Relaxed point defects in Th3AsN3 (R3m)

Each is one defect in a periodic cell, named by the atoms that it adds and removes. Nearby atoms may have rearranged, and its site needn't be the most stable one. Unless it was free, the lattice is the bulk crystal's, which may come from another functional.

C in place of one N atom (As7CN20Th21, charge +1), loosely relaxed in r2SCAN+rVV10:
49
Lattice="7.9725 6.9044 0 -1.9931 10.3565 0 0 4.6029 9.8612" pbc="T T T"
Th 2.052 3.467 0.036
Th 6.011 10.314 0.024
Th 2.065 10.385 0.026
Th 4.01 13.848 0.021
Th 4.004 6.915 0.053
Th -1.935 10.365 0.051
N -0.019 2.333 1.013
N 2.116 5.704 0.985
N 4.038 9.207 0.983
N 0.058 9.366 0.996
N 2.056 12.68 0.985
N 5.993 5.72 1.065
C 6.269 12.878 1.373
N -0.571 6.585 2.249
Th -0.006 4.432 2.908
Th 1.91 8.028 2.934
Th 5.811 15.05 2.914
Th 5.934 8.06 2.977
Th 0.035 11.472 2.958
Th 4.011 11.529 3.003
Th 1.956 14.973 2.961
N 2.03 3.401 3.413
N 3.886 6.969 3.361
N 2.04 10.264 3.376
N 5.974 17.341 3.415
N 5.955 10.317 3.46
N 3.918 13.829 3.47
N 0.01 4.691 5.232
N 1.811 7.954 5.192
N 6.058 14.922 5.241
N 5.945 8.024 5.289
N 0.041 11.481 5.279
N 3.982 11.506 5.298
N 1.972 15.008 5.286
Th 3.949 6.91 5.92
Th 1.986 10.336 5.92
Th 5.981 10.355 5.927
Th 0.012 13.813 5.92
Th 3.982 13.829 5.917
Th 5.99 17.268 5.921
Th -0.05 6.878 6.14
As 2.073 12.689 7.947
As 2.027 5.746 8.015
As 0.013 9.203 8.021
As 4.007 9.206 7.985
As 5.978 12.627 8.037
As 4.044 16.139 8.003
As 5.991 19.586 7.977
Th 0.107 11.572 9.836

C in place of one N atom (As7CN20Th21, atomic moments summing to 0.5 μB), loosely relaxed in r2SCAN+rVV10:
49
Lattice="7.9725 6.9044 0 -1.9931 10.3565 0 0 4.6029 9.8612" pbc="T T T"
Th 2.019 3.464 0.009
Th 4.016 6.874 0.043
Th 5.952 10.349 0.048
Th -1.947 10.378 0.045
Th 4.006 13.778 0.049
Th 2.09 10.406 0.058
N -0.005 2.334 1.041
N 2.118 5.688 0.977
N 4.042 9.125 0.999
N 0.062 9.393 0.997
N 1.982 12.725 1.005
N 6.02 5.744 1.078
C 6.328 12.905 1.431
N -0.491 6.634 2.27
Th -0.014 4.437 2.908
Th 1.916 8.025 2.914
Th 5.815 15.05 2.91
Th 5.93 8.054 2.971
Th 0.039 11.476 2.954
Th 4.025 11.538 2.967
Th 1.945 14.964 2.951
N 2.019 3.401 3.428
N 3.887 6.953 3.369
N 2.047 10.267 3.36
N 5.978 17.344 3.42
N 5.954 10.309 3.458
N 3.914 13.837 3.464
N -0.002 4.698 5.24
N 1.799 7.959 5.176
N 6.066 14.917 5.236
N 5.941 8.026 5.286
N 0.05 11.48 5.28
N 3.984 11.503 5.283
N 1.958 14.99 5.276
Th 3.951 6.903 5.915
Th 1.995 10.332 5.906
Th 5.972 10.351 5.924
Th 0.006 13.812 5.917
Th 3.983 13.826 5.91
Th 5.991 17.271 5.915
Th -0.049 6.882 6.15
As 4.021 16.131 7.939
As 2.038 5.733 8.013
As -0.008 9.228 8.022
As 4.007 9.185 7.977
As 5.969 12.635 8.038
As 2.078 12.695 7.951
As 5.989 19.571 7.996
Th 0.125 11.593 9.84

C in place of one N atom (As7CN20Th21, charge +3), loosely relaxed in r2SCAN+rVV10:
49
Lattice="7.9725 6.9044 0 -1.9931 10.3565 0 0 4.6029 9.8612" pbc="T T T"
Th 4.014 13.827 0.034
Th 2.033 3.385 0.101
Th -0.01 6.904 0.097
Th 1.991 10.375 0.062
N -0.055 2.303 0.953
N 2.006 5.731 0.981
N 5.95 5.845 0.963
N 3.996 9.194 0.952
N 2.057 12.647 1.015
N 5.977 12.632 0.953
N -0.106 9.283 1.105
Th 5.665 8.208 2.556
Th -0.03 4.573 2.926
Th 3.963 11.59 2.939
Th 1.979 14.99 2.942
Th 1.921 8.065 2.957
Th -0.041 11.469 3.029
Th 5.974 15.052 3.035
N 1.992 3.391 3.328
N -0.079 6.898 3.326
N 3.953 6.957 3.429
N 5.917 10.345 3.402
N 1.976 10.387 3.357
N 4.025 13.9 3.37
C 5.527 17.542 3.911
N 4.604 18.057 4.687
N -0.025 4.565 5.239
N 1.958 14.977 5.25
N 1.98 8.027 5.259
N 0.041 11.46 5.312
N 4.021 11.545 5.258
N 6.026 14.966 5.319
Th 0.012 6.861 5.928
Th 3.944 6.858 5.876
Th 2.056 10.351 5.928
Th 5.993 10.391 5.868
Th -0.004 13.79 5.926
Th 3.981 13.835 5.938
Th 6.205 17.147 6.266
As 4.041 9.127 7.912
As 5.967 12.629 7.912
As 2.043 5.745 7.957
As 1.947 12.673 7.996
As 3.946 16.137 7.974
As 5.982 19.568 7.984
As 0.165 9.151 8.073
Th 3.936 11.44 9.736
Th 7.959 11.533 9.807
Th 5.989 14.995 9.78

C in place of one N atom (As7CN20Th21, charge +2, atomic moments summing to 0.6 μB), loosely relaxed in r2SCAN+rVV10:
49
Lattice="7.9725 6.9044 0 -1.9931 10.3565 0 0 4.6029 9.8612" pbc="T T T"
Th 4.027 13.819 0.019
Th 2.045 3.393 0.091
Th -0.009 6.89 0.078
Th 1.99 10.377 0.075
N 5.991 12.63 0.947
N -0.005 2.248 0.98
N 2.003 5.731 0.961
N 6.004 5.823 0.98
N 3.982 9.237 0.98
N 2.074 12.668 0.982
N -0.131 9.273 1.094
Th 5.735 8.164 2.567
Th -0.026 4.593 2.918
Th 1.929 8.085 2.938
Th 3.949 11.558 2.933
Th 1.981 14.961 2.926
Th 5.945 15.068 3.031
Th -0.154 11.475 3.06
N 1.986 3.394 3.331
N -0.079 6.916 3.316
N 3.932 6.924 3.326
N 1.934 10.404 3.346
N 5.934 10.346 3.359
N 4.034 13.873 3.365
N 5.523 17.646 3.946
C 4.451 17.992 4.788
N -0.011 4.571 5.229
N 2.008 8.039 5.234
N 4.02 11.521 5.247
N 1.988 14.969 5.231
N 0.046 11.477 5.333
N 6.043 14.962 5.302
Th 4.042 6.879 5.805
Th 6.009 10.357 5.832
Th 0.036 6.867 5.909
Th 2.048 10.348 5.912
Th 0.015 13.804 5.924
Th 4 13.819 5.924
Th 6.186 17.15 6.245
As 2.071 5.761 7.94
As 4.047 9.144 7.918
As 5.968 12.627 7.922
As 1.971 12.669 8.003
As 3.961 16.105 7.999
As 5.998 19.561 7.972
As 0.156 9.139 8.075
Th 0.013 4.614 9.77
Th 3.941 11.441 9.768
Th 5.993 14.985 9.807

C in place of one N atom (As16CN47Th48, charge -1), relaxed in r2SCAN+rVV10:
112
Lattice="7.9725 -4.6029 -9.8612 0 9.2058 -9.8612 7.9725 4.6029 9.8612" pbc="T T T"
Th 7.971 4.607 -19.704
Th 7.972 2.302 -16.768
Th 5.98 5.752 -16.768
Th 9.964 5.752 -16.768
N 7.972 4.602 -16.349
N 7.972 2.303 -14.454
N 5.98 5.754 -14.454
N 9.964 5.754 -14.454
Th 7.972 4.601 -13.801
As 7.971 -0.01 -11.741
As 5.974 3.452 -11.743
As 9.97 3.451 -11.743
As 3.975 6.911 -11.742
As 7.971 6.911 -11.743
As 11.968 6.911 -11.742
Th 5.976 -1.146 -9.839
Th 9.965 -1.146 -9.839
Th 3.991 2.309 -9.835
Th 7.971 2.309 -9.842
Th 11.951 2.309 -9.835
Th 1.992 5.756 -9.839
Th 5.981 5.756 -9.842
Th 9.961 5.756 -9.842
Th 13.95 5.756 -9.838
Th 3.986 9.211 -9.839
Th 7.971 9.203 -9.835
Th 11.956 9.21 -9.839
N 7.972 -2.307 -8.883
N 5.954 1.127 -8.875
N 9.99 1.126 -8.875
N 3.954 4.592 -8.875
N 11.99 4.593 -8.875
N 1.989 8.056 -8.883
N 5.97 8.086 -8.875
N 9.974 8.086 -8.876
N 13.956 8.056 -8.883
C 7.972 4.602 -8.825
Th 3.99 0.003 -6.91
Th 7.972 -0.005 -6.903
Th 11.955 0.003 -6.91
Th 1.998 3.453 -6.91
Th 5.994 3.46 -6.911
Th 9.95 3.46 -6.911
Th 13.946 3.453 -6.91
Th 3.982 6.906 -6.903
Th 7.972 6.886 -6.911
Th 11.962 6.906 -6.903
Th 5.98 10.35 -6.91
Th 9.964 10.35 -6.91
N 5.978 -1.157 -6.484
N 9.967 -1.157 -6.484
N 3.982 2.298 -6.482
N 7.972 2.278 -6.464
N 11.962 2.298 -6.483
N 1.988 5.754 -6.484
N 5.96 5.764 -6.463
N 9.985 5.764 -6.462
N 13.956 5.754 -6.484
N 3.982 9.208 -6.484
N 7.972 9.209 -6.483
N 11.962 9.208 -6.484
N 3.985 0.002 -4.595
N 7.972 -0.008 -4.589
N 11.959 0.002 -4.595
N 1.993 3.452 -4.595
N 5.984 3.456 -4.58
N 9.96 3.456 -4.58
N 13.95 3.452 -4.595
N 3.978 6.91 -4.589
N 7.972 6.9 -4.58
N 11.966 6.91 -4.589
N 5.98 10.357 -4.595
N 9.964 10.357 -4.595
Th 5.979 -1.154 -3.941
Th 9.966 -1.154 -3.941
Th 3.989 2.301 -3.948
Th 7.972 2.297 -3.943
Th 11.955 2.301 -3.948
Th 1.992 5.752 -3.941
Th 5.978 5.753 -3.943
Th 9.967 5.753 -3.943
Th 13.953 5.752 -3.941
Th 3.985 9.205 -3.941
Th 7.972 9.2 -3.948
Th 11.96 9.205 -3.941
As 1.991 1.151 -1.877
As 5.976 1.153 -1.87
As 9.968 1.153 -1.87
As 13.952 1.152 -1.877
As 3.985 4.601 -1.87
As 7.971 4.603 -1.862
As 11.959 4.6 -1.87
As 5.981 8.059 -1.87
As 9.963 8.059 -1.87
As 7.972 11.509 -1.876
Th 5.977 3.456 0.028
Th 9.965 3.456 0.028
Th 7.971 6.91 0.027
N 3.986 2.3 0.977
N 7.972 2.301 0.98
N 11.959 2.3 0.977
N 5.98 5.752 0.98
N 9.964 5.752 0.98
N 7.972 9.205 0.978
Th 7.972 4.602 2.948
N 5.979 3.451 3.369
N 9.966 3.451 3.369
N 7.972 6.903 3.37
N 7.972 4.604 5.262
Th 9.966 3.45 5.911
Th 5.979 3.45 5.911
Th 7.972 6.903 5.911
